Relaxed point defects in BaTaO2N (P4/mmm)

Each is one defect in a periodic cell, named by the atoms that it adds and removes. Nearby atoms may have rearranged, and its site needn't be the most stable one. Unless it was free, the lattice is the bulk crystal's, which may come from another functional.

One O vacancy (Ba12N12O23Ta12, charge +2), loosely relaxed in r2SCAN:
59
Lattice="-4.1009 -8.2017 -4.104 4.1009 -8.2017 4.104 -8.2017 4.1009 4.104" pbc="T T T"
O -4.095 -10.248 -2.051
O -2.061 -8.201 -2.058
Ta -6.385 -6.156 -2.055
O -2.055 -12.294 -2.03
Ta -2.039 -10.241 -2.038
O -6.13 -8.199 -2.05
N -2.184 -6.155 -0.09
N -6.03 -6.149 -0.094
N -6.148 -10.264 0.028
N -2.049 -10.251 -0.002
Ba -8.21 -8.211 0.022
Ba -4.107 -8.209 0.023
Ba -8.2 -4.104 -0.006
Ba -4.094 -4.107 0.004
Ba 0.019 -4.104 0.036
N -2.05 -2.052 -0.003
N -6.141 -2.031 0.021
N -1.909 -14.35 0.091
O 2.029 -12.307 2.045
Ta -6.175 -10.257 2.004
Ta -2.061 -10.265 2.012
O -0.004 -10.258 2.049
O -6.152 -8.203 2.048
O -2.042 -8.209 2.029
O -8.195 -6.134 2.005
O -6.136 -4.089 2.04
O -2.037 -4.092 2.037
Ta -6.055 -2.046 1.979
Ta -2.016 -2.042 2.025
O -2.038 -12.303 2.056
O -4.106 -10.269 2.095
Ta 2.017 -10.261 2.078
O 2.038 -8.211 2.066
O -4.106 -6.151 2.064
Ta -2.062 -6.152 2.103
O 0 -6.151 2.052
Ta -6.126 -6.148 2.098
O -8.14 -2.057 2.069
Ta -10.024 -2.047 2.052
O -4.073 -2.037 2.054
O -6.153 0.001 2.051
Ba -8.193 -8.193 4.076
Ba -4.094 -8.192 4.071
Ba -0.018 -8.196 4.064
N -2.072 -6.161 4.063
N -6.152 -6.141 4.07
Ba -8.171 -4.109 4.125
Ba -4.103 -4.101 4.102
Ba -0.025 -4.097 4.079
N -6.131 -2.04 4.146
N -6.16 2.032 4.083
N -6.267 -10.256 4.194
O -4.127 -6.167 6.149
O -0.065 -6.147 6.136
Ta -6.139 -2.051 6.096
O -4.092 -2.052 6.141
Ta -2.147 -6.156 6.212
O -2.064 -4.114 6.162
Ba -4.105 -4.101 8.197

One N vacancy (Ba12N11O24Ta12, charge +3), loosely relaxed in r2SCAN:
59
Lattice="-4.1009 -8.2017 -4.104 4.1009 -8.2017 4.104 -8.2017 4.1009 4.104" pbc="T T T"
Ta -6.149 -6.16 -2.15
O -4.054 -6.154 -2.145
Ta -2.054 -10.245 -1.957
O -6.144 -8.204 -2.042
Ta -2.042 -6.153 -1.82
Ba -4.073 -12.304 0.004
Ba -0.041 -12.261 -0.01
N -6.153 -10.25 0.025
N -2.066 -10.238 -0.033
Ba -4.1 -8.203 0.001
Ba 0.017 -8.227 0.023
N -6.133 -6.165 0.029
N -2.048 -6.153 -0.027
Ba -8.16 -4.141 0.009
Ba -4.125 -4.096 -0.004
N -2.049 -2.061 0.016
Ta -6.158 -10.25 1.817
O -10.255 -4.051 1.934
Ta -2.048 -2.058 1.884
O -2.056 -8.199 2.041
Ta -6.146 -6.158 1.957
O 0.009 -6.147 2.046
O -8.238 -2.052 1.956
O -0.004 -2.041 2.046
O -6.155 -0.006 2.034
O -4.095 -14.344 2.05
O -2.049 -12.303 2.05
O -8.164 -10.25 2.146
O -0.004 -10.26 2.05
O -4.147 -10.249 2.142
O 2.056 -8.195 2.066
O -8.2 -6.151 2.051
O -4.095 -6.161 2.056
O -6.154 -4.098 2.052
O -2.049 -4.101 2.051
O -4.108 -2.054 2.057
Ta -6.139 -2.044 2.088
O -6.148 -12.253 2.154
Ta -2.052 -10.243 2.153
O -6.147 -8.25 2.167
Ta -2.051 -6.144 2.217
N -2.039 -10.255 4.09
Ba -4.07 -8.17 4.12
Ba 0.002 -8.203 4.104
Ba 4.071 -8.236 4.086
N 2.041 -6.15 4.113
N -6.15 -6.124 4.128
N -2.05 -6.14 4.085
Ba -4.128 -4.118 4.087
N -6.151 -2.05 4.102
Ba -8.174 0.02 4.12
Ba -4.117 0.026 4.08
N -6.15 2.022 4.078
Ta -6.153 -6.163 6.022
O -6.154 -8.251 6.052
Ta -6.163 -2.056 6.129
O -4.1 -6.151 6.154
O -6.147 -0.004 6.153
Ta -2.047 -6.139 6.29

One Ba vacancy (Ba11N12O24Ta12, charge -2), loosely relaxed in r2SCAN:
59
Lattice="-4.1009 -8.2017 -4.104 4.1009 -8.2017 4.104 -8.2017 4.1009 4.104" pbc="T T T"
Ta -6.127 -6.189 -2.102
O -4.102 -6.109 -2.048
N -2.051 -10.251 -0.017
N -6.148 -10.25 0.001
Ba -4.105 -8.202 -0.018
N -6.15 -6.151 -0.003
N -2.052 -6.155 -0.005
Ba -8.219 -4.114 -0.004
Ba -4.097 -4.107 -0.005
N -2.095 -2.092 0.003
O -6.101 -12.303 2.038
O -2.053 -12.303 2.044
O -4.095 -10.256 2.038
Ta -2.045 -10.263 2.04
O 0 -10.254 2.044
O -8.2 -10.208 2.037
O -6.143 -8.2 2.041
O -2.05 -8.205 2.041
O 1.998 -8.205 2.036
O -8.198 -6.159 2.048
Ta -6.163 -6.161 2.035
O 0.002 -6.156 2.049
Ta -10.29 -6.124 2.008
Ta -2.042 -6.141 2.034
Ta -10.293 -2.082 1.993
O -8.198 -2.051 2.044
Ta -2.02 -2.015 1.997
O -6.149 -0.007 2.047
Ta -6.186 -10.289 2.057
O -4.102 -6.152 2.051
O -10.2 -4.103 2.056
O -6.152 -4.102 2.053
O -2.051 -4.102 2.058
O -4.105 -2.056 2.059
O -0.003 -2.096 2.057
Ta -6.155 -2.039 2.053
O -2.1 -0.003 2.061
N -2.052 -10.261 4.096
N -6.104 -10.209 4.094
Ba -8.195 -8.21 4.098
Ba -4.097 -8.194 4.095
Ba 0.005 -8.203 4.105
N -2.046 -6.153 4.103
N -6.15 -6.149 4.108
N 2.011 -6.116 4.103
Ba -8.208 -4.101 4.09
Ba -4.09 -4.099 4.1
Ba -0.002 -4.101 4.089
N -6.151 -2.061 4.106
Ba -8.21 0.004 4.088
Ba -4.105 -0.003 4.096
N -6.113 2.006 4.093
O -4.099 -6.195 6.141
O 0.003 -6.151 6.149
O -6.151 -8.206 6.151
Ta -6.109 -6.127 6.172
Ta -2.075 -6.116 6.184
Ta -6.113 -2.077 6.181
O -6.154 -0.003 6.15

One Ta vacancy (Ba12N12O24Ta11, charge -5), loosely relaxed in r2SCAN:
59
Lattice="-4.1009 -8.2017 -4.104 4.1009 -8.2017 4.104 -8.2017 4.1009 4.104" pbc="T T T"
Ba -4 -8.076 -3.981
O -2.05 -8.409 -2.025
Ta -6.164 -6.126 -1.99
O -4.296 -6.139 -2.044
Ba -4.01 -8.113 -0.11
Ba -4.012 -4.182 -0.095
N -2.036 -10.31 0.044
N -6.212 -6.129 0.003
N -6.091 -2.069 -0.005
N -2.034 -1.985 -0.023
Ba 0.093 -12.394 0.12
Ba -8.291 -4.009 0.099
N -2.071 -6.163 0.174
O -4.08 -10.228 2.01
Ta -2.046 -10.244 2.001
O -0.007 -10.175 2.039
O -6.126 -8.18 1.996
Ta -10.252 -6.183 1.978
Ta -2.071 -6.166 1.996
O -6.099 -4.119 2.027
O -8.009 -2.057 2.043
Ta -6.14 -2.067 2.003
O -4.041 -2.079 2.024
O -0.005 -2.116 2.039
O -2.107 0.003 2.048
O -2.104 -12.282 2.075
Ta -6.128 -10.223 2.112
Ta 2.051 -10.215 2.132
O -2.076 -8.218 2.105
O -8.195 -6.224 2.065
Ta -6.154 -6.15 2.114
O -4.122 -6.169 2.092
O -0.006 -6.163 2.075
Ta 2.05 -6.149 2.059
O 2.039 -4.154 2.071
O -2.061 -4.102 2.07
Ta -2.04 -2.046 2.111
O -6.096 0 2.057
N -6.133 -10.24 3.934
Ba -8.293 -4.002 3.987
N -2.033 -2.039 4.016
Ba -8.3 -0.118 3.986
Ba -0.002 -8.183 4.108
N -6.166 -6.092 4.06
N 2.008 -6.148 4.09
Ba -4.103 -4.085 4.107
Ba 0.002 -4.112 4.102
N -6.107 -2.052 4.113
Ba -4.103 -0.01 4.102
N -6.169 1.987 4.128
Ba -4.189 -8.284 4.215
N -2.074 -6.167 4.194
O -6.153 -7.989 6.129
Ta -2.061 -6.144 6.101
O -2.04 -4.095 6.139
O -6.145 -4.044 6.134
O -4.096 -2.032 6.131
O -4.098 -6.079 6.171
O -0.059 -6.119 6.182

One Ta vacancy (Ba12N12O24Ta11, charge -4, atomic moments summing to 0.8 μB), loosely relaxed in r2SCAN:
59
Lattice="-4.1009 -8.2017 -4.104 4.1009 -8.2017 4.104 -8.2017 4.1009 4.104" pbc="T T T"
Ba -3.999 -8.086 -3.987
O -2.043 -8.404 -2.033
Ta -6.153 -6.126 -1.997
O -4.287 -6.145 -2.042
Ba -4.01 -8.114 -0.103
Ba -4.014 -4.181 -0.089
N -2.03 -10.31 0.03
N -6.218 -6.122 0.008
N -6.084 -2.077 -0.012
N -2.021 -1.991 0
Ba 0.091 -12.392 0.114
Ba -8.29 -4.012 0.095
N -2.083 -6.148 0.201
O -4.071 -10.22 2.003
Ta -2.048 -10.247 2.028
O -0.004 -10.172 2.043
O -6.132 -8.182 1.991
Ta -10.248 -6.177 2.027
Ta -2.066 -6.173 2.044
O -6.105 -4.118 2.033
O -8.018 -2.052 2.041
Ta -6.152 -2.069 2.02
O -4.037 -2.07 2.036
O 0.001 -2.107 2.045
O -6.1 0.005 2.04
O -2.099 -12.283 2.067
Ta -6.135 -10.223 2.065
Ta 2.047 -10.221 2.091
O -2.07 -8.215 2.111
O -8.198 -6.226 2.06
Ta -6.154 -6.15 2.093
O -4.131 -6.176 2.098
O -0.01 -6.168 2.083
Ta 2.052 -6.149 2.064
O 2.036 -4.152 2.051
O -2.06 -4.097 2.078
Ta -2.043 -2.042 2.067
O -2.104 0.001 2.061
N -6.121 -10.251 3.905
Ba -8.292 -4.007 3.996
N -2.009 -2.051 4.039
Ba -8.302 -0.109 3.993
Ba 0.005 -8.191 4.114
N -6.171 -6.092 4.072
N 2.011 -6.145 4.091
Ba -4.103 -4.088 4.108
Ba 0.002 -4.106 4.104
N -6.111 -2.053 4.107
Ba -4.106 -0.006 4.099
N -6.18 1.997 4.101
Ba -4.192 -8.287 4.212
N -2.093 -6.146 4.166
O -6.161 -7.995 6.138
Ta -2.059 -6.152 6.148
O -2.041 -4.099 6.128
O -6.143 -4.045 6.145
O -4.092 -2.029 6.122
O -4.102 -6.089 6.161
O -0.063 -6.128 6.166

One interstitial O atom (Ba12N12O25Ta12, charge -2), loosely relaxed in r2SCAN:
61
Lattice="-4.1009 -8.2017 -4.104 4.1009 -8.2017 4.104 -8.2017 4.1009 4.104" pbc="T T T"
O -4.105 -7.291 -2.083
Ta -5.815 -6.189 -2.135
Ta -2.406 -6.192 -2.129
O -4.109 -5.09 -2.079
O -4.094 -10.272 -2.002
N -6.072 -6.174 0.024
N -2.113 -6.174 0.034
Ba -8.233 -4.121 -0.02
N -1.975 -14.383 0.085
N -6.12 -10.311 0.084
N -2.035 -10.293 0.078
Ba -4.086 -8.349 0.128
Ba -4.095 -4.013 0.128
N -2.04 -2.066 0.072
N -6.115 -2.036 0.067
Ta -6.155 -6.175 1.923
Ta -10.292 -6.127 1.934
Ta -2.027 -10.36 1.984
Ta -6.154 -10.31 1.969
O -8.17 -6.196 2.009
Ta -2.063 -6.192 1.96
Ta -6.234 -2.072 1.965
Ta -2.066 -2.02 1.971
O -6.134 -12.335 2.085
O -2.24 -12.296 2.117
O -4.117 -10.264 2.148
O 0.01 -10.307 2.087
O -6.138 -8.231 2.078
O -2.037 -8.217 2.091
O 2.038 -8.219 2.07
O -4.101 -6.186 2.115
O -0.001 -6.184 2.064
O -10.073 -4.183 2.092
O -6.148 -4.138 2.082
O -2.036 -4.147 2.097
O 2.039 -4.143 2.08
O -8.168 -2.082 2.087
O -4.095 -2.11 2.137
O -2.237 -0.07 2.11
O -10.077 0.007 2.079
O -6.147 -0.031 2.095
O -4.131 2.013 2.085
Ba -8.204 -8.158 3.897
Ba -4.099 -0.006 4.041
Ba -4.131 -8.265 4.104
Ba 0.039 -8.2 4.076
N -6.163 -6.155 4.133
N -2.046 -6.185 4.138
Ba 0.042 -4.177 4.083
Ba -8.225 -4.12 4.055
Ba -4.094 -4.144 4.065
Ba -8.233 -0.041 4.052
N -6.183 2.006 4.149
N -6.233 -10.286 4.196
N -6.138 -2.073 4.157
Ta -6.145 -6.249 6.028
Ta -1.974 -6.205 6.036
Ta -6.158 -2.083 6.04
O -4.093 -6.176 6.134
O -4.1 -2.084 6.147
Ba -4.11 -4.217 7.994

One interstitial N atom (Ba12N13O24Ta12, charge +1), loosely relaxed in r2SCAN:
61
Lattice="-4.1009 -8.2017 -4.104 4.1009 -8.2017 4.104 -8.2017 4.1009 4.104" pbc="T T T"
O -4.081 -6.181 -2.137
O -2.043 -8.277 -1.951
Ta -6.126 -6.189 -1.974
Ta -2.052 -10.253 -1.947
Ta -2.041 -6.187 -1.913
O -2.05 -4.072 -1.922
N -2.067 -6.183 -0.054
N -6.137 -6.143 -0.055
Ba -0.115 -12.263 0.023
N -2.064 -10.35 -0.04
Ba -4.086 -8.236 0.012
Ba 0.007 -8.238 0.038
Ba -8.098 -4.208 0.026
Ba -4.097 -4.127 0.028
Ba 0.025 -4.129 0.026
N -2.061 -2.035 0.024
Ba -0.095 -0.118 0.008
Ta -6.148 -10.276 1.886
O -6.163 -8.175 1.891
O -2.055 -12.342 2.019
O 0.004 -10.272 2.033
O -2.062 -8.243 2
O -8.197 -6.188 2.032
O -4.11 -6.175 2.028
O -0.001 -6.186 2.01
O -6.165 -4.144 2.034
O -2.05 -4.131 2.035
O -8.231 -2.08 1.968
Ta -2.057 -2.091 1.965
O -0.01 -2.097 2.045
O -6.156 -0.043 2.022
O -4.09 2.003 2.025
O -8.169 -10.287 2.087
O -4.133 -10.282 2.091
Ta -6.132 -6.216 2.1
Ta -2.022 -6.174 2.142
O -4.097 -2.09 2.05
O -2.042 -0.03 2.054
Ta -2.059 -10.274 2.158
Ta 2.062 -6.18 2.156
Ta -6.149 -2.08 2.156
N -2.055 -6.233 4.026
N -6.155 -2.108 4.05
N -6.172 -10.881 4.065
N -2.029 -10.304 4.053
N -6.134 -9.657 4.076
Ba -3.978 -8.156 4.127
Ba 0.001 -8.236 4.128
N -6.159 -6.223 4.091
N 2.029 -6.2 4.053
Ba -4.103 -4.137 4.106
Ba 0.01 -4.141 4.114
N -2.043 -2.077 4.104
Ba -4.117 -0.026 4.107
N -6.16 2.044 4.054
O -2.052 -4.19 5.984
Ta -6.149 -6.218 6.12
O -4.113 -6.185 6.143
O -6.14 -4.14 6.134
O -6.136 -0.056 6.105
Ta -2.023 -6.143 6.256

One interstitial N atom (Ba12N13O24Ta12, charge +3), loosely relaxed in r2SCAN:
61
Lattice="-4.1009 -8.2017 -4.104 4.1009 -8.2017 4.104 -8.2017 4.1009 4.104" pbc="T T T"
O -2.064 -8.174 -2.065
O -4.102 -6.18 -2.133
Ta -2.061 -10.242 -1.955
Ta -6.174 -6.166 -2.035
O -2.075 -4.169 -2.046
Ba -0.058 -12.291 -0.051
N -1.508 -6.262 -0.07
Ba -4.071 -12.292 0.018
N -2.065 -10.262 -0.05
Ba -4.198 -8.315 -0.05
N -6.113 -6.177 -0.029
N -2.634 -6.067 0.019
Ba -8.182 -4.131 -0.028
Ba -4.248 -3.971 -0.023
N -2.082 -2.086 -0.01
Ta -10.285 -2.074 1.682
Ta -6.19 -10.283 1.858
Ta -2.093 -2.091 1.926
O -2.07 -12.321 2.017
O -4.132 -10.255 2.003
O -0.019 -10.274 2.026
O -6.178 -8.23 2.01
O -2.076 -8.168 1.992
O 2.024 -8.238 2.033
O -8.205 -6.164 2.012
Ta -6.147 -6.182 1.997
O -2.083 -4.161 2.018
O -6.178 -4.132 2.022
O -8.244 -2.059 1.951
O -4.137 -2.078 2.04
O -0.025 -2.068 2.027
O -6.173 -0.012 2.04
O -2.078 -0.028 2.032
Ta -2.088 -10.227 2.113
O -4.11 -6.183 2.104
O -0.051 -6.162 2.085
Ta 2.024 -6.165 2.105
Ta -6.209 -2.04 2.141
O -4.105 2.037 2.051
Ta -2.068 -6.16 2.376
N -6.181 -10.265 3.998
N -2.09 -10.253 4.038
Ba -4.122 -8.218 4.091
Ba 0.003 -8.247 4.133
Ba 4.027 -8.246 4.058
N -6.16 -6.196 4.096
N 2.029 -6.179 4.067
Ba -8.111 -4.264 4.104
Ba -4.168 -4.1 4.104
N -6.239 -2.082 4.064
N -2.077 -2.082 4.07
Ba -4.131 -0.022 4.092
Ba -8.14 0.077 4.119
N -6.171 2.043 4.088
N -2.073 -6.174 4.162
Ta -6.161 -6.204 6.085
O -2.074 -4.12 6.134
O -4.141 -2.076 6.107
O -6.173 -0.017 6.122
O -4.122 -6.184 6.16
Ta -2.062 -6.145 6.308

One interstitial N atom (Ba12N13O24Ta12, charge -1), loosely relaxed in r2SCAN:
61
Lattice="-4.1009 -8.2017 -4.104 4.1009 -8.2017 4.104 -8.2017 4.1009 4.104" pbc="T T T"
O -2.071 -8.209 -2.068
Ta -6.128 -6.184 -2.143
O -2.065 -4.132 -2.066
O -2.093 -12.312 -1.992
O -8.217 -6.169 -2.002
O -4.182 -6.187 -1.867
Ba -0.102 -12.229 -0.031
Ba -4.13 -8.241 -0.022
N -2.072 -6.161 0.026
Ba -8.145 -4.219 -0.025
Ba -4.129 -4.113 -0.019
Ba -0.097 -0.117 -0.033
N -2.054 -14.376 0.079
N -6.153 -10.279 0.121
N -2.034 -10.212 0.053
N -10.264 -6.187 0.066
N -6.189 -6.206 0.099
N -2.085 -2.108 0.091
N -6.174 -2.044 0.062
Ta -6.166 -10.279 2.024
O -4.065 -10.26 1.983
Ta -2.103 -10.267 1.958
Ta -10.284 -6.158 1.96
Ta -6.158 -6.198 1.979
Ta -2.046 -6.165 1.952
Ta -10.274 -2.073 2.012
Ta -6.21 -2.074 1.963
Ta -2.101 -2.083 1.985
O -2.066 -12.312 2.092
O -0.013 -10.276 2.102
O -2.049 -8.189 2.095
O 2.009 -8.223 2.109
O -8.216 -6.172 2.095
O -4.105 -6.174 2.095
O -0.036 -6.16 2.091
O -6.146 -4.126 2.087
O -2.074 -4.13 2.102
O -4.119 -2.082 2.121
O -0.023 -2.074 2.094
O -6.147 -0.006 2.09
O -2.089 -0.043 2.103
O -6.173 -12.317 2.175
O -6.169 -8.228 2.18
O -8.157 -2.07 2.211
Ba -0.019 -8.215 4.078
Ba -4.038 -8.12 4.086
Ba -8.209 -4.119 4.076
Ba -4.111 -4.108 4.083
Ba -0.02 -4.118 4.079
Ba -8.208 -0.019 4.076
Ba -4.118 -0.038 4.079
N -6.849 -10.266 4.19
N -5.514 -10.275 4.152
N -6.166 -6.138 4.181
N -2.049 -6.127 4.17
N -6.181 -2.06 4.171
Ta -6.139 -2.074 6.049
Ta -6.189 -6.191 6.057
Ta -2.042 -6.155 6.078
O -4.169 -2.069 6.093
O -4.114 -6.174 6.2

One interstitial N atom (Ba12N13O24Ta12, charge -3), loosely relaxed in r2SCAN:
61
Lattice="-4.1009 -8.2017 -4.104 4.1009 -8.2017 4.104 -8.2017 4.1009 4.104" pbc="T T T"
N -4.105 -7.268 -2.088
Ta -5.754 -6.195 -2.128
Ta -2.462 -6.2 -2.125
O -4.108 -5.002 -2.086
O -4.093 -10.283 -1.998
N -6.077 -6.169 0.014
N -2.116 -6.175 0.023
Ba -8.235 -4.118 -0.021
N -1.978 -14.387 0.064
N -6.115 -10.322 0.087
N -2.031 -10.292 0.077
Ba -4.085 -8.354 0.132
Ba -4.092 -4.004 0.14
N -2.044 -2.072 0.076
N -6.102 -2.029 0.072
Ta -6.153 -6.175 1.913
Ta -10.293 -6.128 1.93
Ta -2.022 -10.357 1.99
Ta -6.148 -10.31 1.993
O -8.164 -6.22 1.998
Ta -2.063 -6.194 1.951
Ta -6.224 -2.073 1.978
Ta -2.063 -2.018 1.984
O -2.244 -12.269 2.123
O 0.01 -10.277 2.089
O -6.13 -8.23 2.071
O -2.039 -8.21 2.091
O 2.035 -8.216 2.068
O -4.103 -6.179 2.117
O -0.004 -6.187 2.06
O -10.02 -4.213 2.085
O -2.036 -4.161 2.1
O -6.149 -4.144 2.08
O 2.035 -4.149 2.08
O -8.141 -2.088 2.093
O -2.289 -0.094 2.115
O -10.072 0.031 2.074
O -6.147 -0.036 2.097
O -4.165 2.005 2.09
O -4.113 -10.271 2.154
O -4.096 -2.136 2.153
Ba -8.206 -8.154 3.875
Ba -8.238 -0.044 4.046
Ba -4.102 -0.017 4.047
Ba -4.134 -8.276 4.112
Ba 0.046 -8.194 4.086
N -6.17 -6.152 4.127
N -2.054 -6.193 4.128
Ba 0.05 -4.183 4.099
Ba -8.222 -4.117 4.05
Ba -4.094 -4.139 4.074
N -6.193 1.991 4.142
N -6.229 -10.284 4.169
N -6.139 -2.075 4.166
Ta -6.15 -6.248 6.027
Ta -1.986 -6.207 6.031
O -4.102 -6.177 6.126
Ta -6.155 -2.083 6.068
O -4.097 -2.076 6.131
O -2.036 -4.139 6.181
Ba -4.108 -4.211 7.988

One interstitial N atom (Ba12N13O24Ta12, charge +2, atomic moments summing to 0.7 μB), loosely relaxed in r2SCAN:
61
Lattice="-4.1009 -8.2017 -4.104 4.1009 -8.2017 4.104 -8.2017 4.1009 4.104" pbc="T T T"
O -4.072 -6.185 -2.101
Ta -2.048 -10.25 -1.952
O -2.044 -8.241 -1.975
Ta -6.123 -6.194 -1.98
O -2.054 -4.102 -1.944
Ta -2.039 -6.179 -1.809
Ba -0.122 -12.255 0.015
N -2.062 -10.321 -0.049
Ba -4.089 -8.241 0.01
Ba 0.024 -8.248 0.048
N -6.143 -6.172 -0.045
N -2.064 -6.182 0.006
Ba -8.087 -4.209 0.032
Ba -4.13 -4.12 0.028
N -2.068 -2.056 0.003
Ba -0.102 -0.123 -0.005
Ta -6.149 -10.285 1.779
O -6.165 -8.213 1.928
Ta -2.056 -2.096 1.916
O -2.056 -12.346 2.018
O -0.001 -10.281 2.032
O -2.061 -8.237 2.013
O -8.198 -6.189 2.029
O -4.113 -6.183 2.043
O 0.004 -6.184 2.029
O -6.163 -4.154 2.041
O -2.052 -4.13 2.036
O -8.237 -2.076 2.005
O -4.101 -2.092 2.033
O -0.011 -2.089 2.028
O -6.151 -0.036 2.032
O -2.046 -0.035 2.04
O -8.166 -10.291 2.061
O -4.139 -10.281 2.056
Ta -6.132 -6.217 2.082
Ta 2.072 -6.183 2.147
Ta -2.059 -10.271 2.162
Ta -2.014 -6.17 2.179
Ta -6.15 -2.077 2.161
N -6.174 -10.858 4.066
N -2.051 -10.304 4.052
N -6.13 -9.677 4.098
Ba -3.962 -8.155 4.136
Ba -0.003 -8.233 4.122
N -6.163 -6.235 4.09
N -2.056 -6.21 4.055
N 2.052 -6.202 4.056
Ba -4.121 -4.148 4.093
Ba 0.035 -4.146 4.103
N -6.152 -2.108 4.053
N -2.052 -2.075 4.062
Ba -8.152 -0.018 4.135
Ba -4.129 -0.016 4.094
N -6.155 2.055 4.052
O -2.052 -4.155 6.018
Ta -6.148 -6.217 6.097
O -4.116 -6.185 6.144
O 0.01 -6.188 6.13
O -6.144 -4.149 6.128
O -6.14 -0.049 6.109
Ta -2.021 -6.143 6.256

One interstitial N atom (Ba12N13O24Ta12, charge -2, atomic moments summing to 0.8 μB), loosely relaxed in r2SCAN:
61
Lattice="-4.1009 -8.2017 -4.104 4.1009 -8.2017 4.104 -8.2017 4.1009 4.104" pbc="T T T"
N -4.108 -7.14 -2.06
Ta -5.907 -6.198 -2.14
Ta -2.31 -6.202 -2.136
O -4.104 -5.154 -2.078
O -4.093 -10.241 -2.002
N -6.104 -6.165 0.036
N -2.082 -6.169 0.043
Ba -8.226 -4.127 -0.028
N -2.014 -14.379 0.057
N -6.121 -10.306 0.078
N -2.034 -10.29 0.075
Ba -4.09 -8.332 0.134
Ba -4.098 -4.034 0.118
N -2.039 -2.073 0.071
N -6.114 -2.048 0.067
Ta -6.159 -6.177 1.929
Ta -10.288 -6.133 1.932
Ta -2.033 -10.36 1.981
Ta -6.153 -10.308 1.975
O -8.176 -6.202 2.023
Ta -2.059 -6.194 1.956
Ta -6.226 -2.078 1.968
Ta -2.068 -2.028 1.975
O -6.135 -12.338 2.081
O -2.232 -12.298 2.106
O -4.111 -10.273 2.138
O 0.009 -10.324 2.088
O -6.136 -8.229 2.078
O -2.036 -8.222 2.092
O 2.038 -8.223 2.07
O -4.097 -6.181 2.114
O 0 -6.186 2.067
O -10.065 -4.181 2.088
O -6.147 -4.139 2.09
O -2.034 -4.143 2.099
O 2.036 -4.135 2.079
O -8.168 -2.095 2.088
O -4.097 -2.118 2.13
O -2.246 -0.072 2.101
O -10.076 0.006 2.076
O -6.151 -0.035 2.095
O -4.135 1.999 2.085
Ba -8.205 -8.173 3.903
Ba -4.103 -0.02 4.045
Ba -4.118 -8.262 4.098
Ba 0.029 -8.218 4.072
N -6.163 -6.16 4.141
N -2.041 -6.185 4.141
Ba 0.031 -4.164 4.077
Ba -8.217 -4.128 4.061
Ba -4.097 -4.14 4.069
Ba -8.226 -0.037 4.056
N -6.181 2.009 4.149
N -6.192 -10.28 4.167
N -6.139 -2.072 4.156
Ta -6.146 -6.249 6.034
Ta -1.987 -6.206 6.035
O -4.092 -6.176 6.138
Ta -6.166 -2.085 6.053
O -4.1 -2.08 6.148
Ba -4.112 -4.197 8.008

One interstitial Ba atom (Ba13N12O24Ta12, charge +2), loosely relaxed in r2SCAN:
61
Lattice="-4.1009 -8.2017 -4.104 4.1009 -8.2017 4.104 -8.2017 4.1009 4.104" pbc="T T T"
O -4.068 -10.216 -2.091
O -4.034 -6.208 -2.095
Ta -6.193 -6.097 -2.094
O -1.99 -12.324 -1.98
O -8.183 -6.148 -1.987
O -1.99 -4.076 -1.973
O -6.259 -8.19 -1.942
Ba -4.054 -8.191 -0.124
N -2.01 -10.286 0.036
N -6.103 -10.2 0.028
Ba -8.158 -8.198 -0.033
N -2.014 -6.081 0.048
Ba -10.964 -4.06 -0.045
Ba -7.904 -4.069 0.006
Ba -4.098 -4.122 -0.039
N -2.159 -14.206 0.105
N -10.059 -6.285 0.113
N -6.1 -6.122 0.059
N -2.216 -2.227 0.119
N -6.107 -2.037 0.071
O -5.897 -12.284 1.899
Ta -2.034 -10.256 1.915
Ta -6.073 -10.18 1.875
Ta -2.04 -6.158 1.932
O 0.018 -10.3 2.025
O -4.035 -10.206 2.038
O -6.098 -8.199 2.049
O -2.003 -8.196 2.035
Ta -10.149 -6.238 2.033
Ta -6.105 -6.176 1.954
O 0.013 -6.103 2.049
Ta -2.092 -2.163 2.025
Ta -6.118 -2.068 1.983
Ta -10.148 -1.96 2.044
O -2.018 -12.278 2.13
O -8.147 -10.364 2.133
O -8.115 -6.205 2.145
O -4.057 -6.156 2.079
O -6.125 -4.107 2.134
O -6.106 0.011 2.067
O -10.06 -4.098 2.184
O -2.046 -4.13 2.183
O -4.102 -2.098 2.174
O -8.123 -2.015 2.167
Ba -4.038 -8.207 4.04
Ba -0.248 -8.241 4.049
Ba 2.794 -8.247 4.009
Ba -8.178 -8.296 4.07
N -6.08 -6.241 4.123
N -2.009 -6.19 4.142
Ba -8.186 -4.105 4.055
Ba -4.087 -4.126 4.122
Ba 0.022 -4.101 4.051
N -6.112 -1.952 4.137
Ba -8.163 0.083 4.079
N -5.915 -10.075 4.219
O -6.335 -4.101 5.942
Ta -6.192 -6.222 5.957
Ta -2.003 -6.2 6.001
Ta -6.185 -1.995 5.977
O -4.07 -6.033 6.256
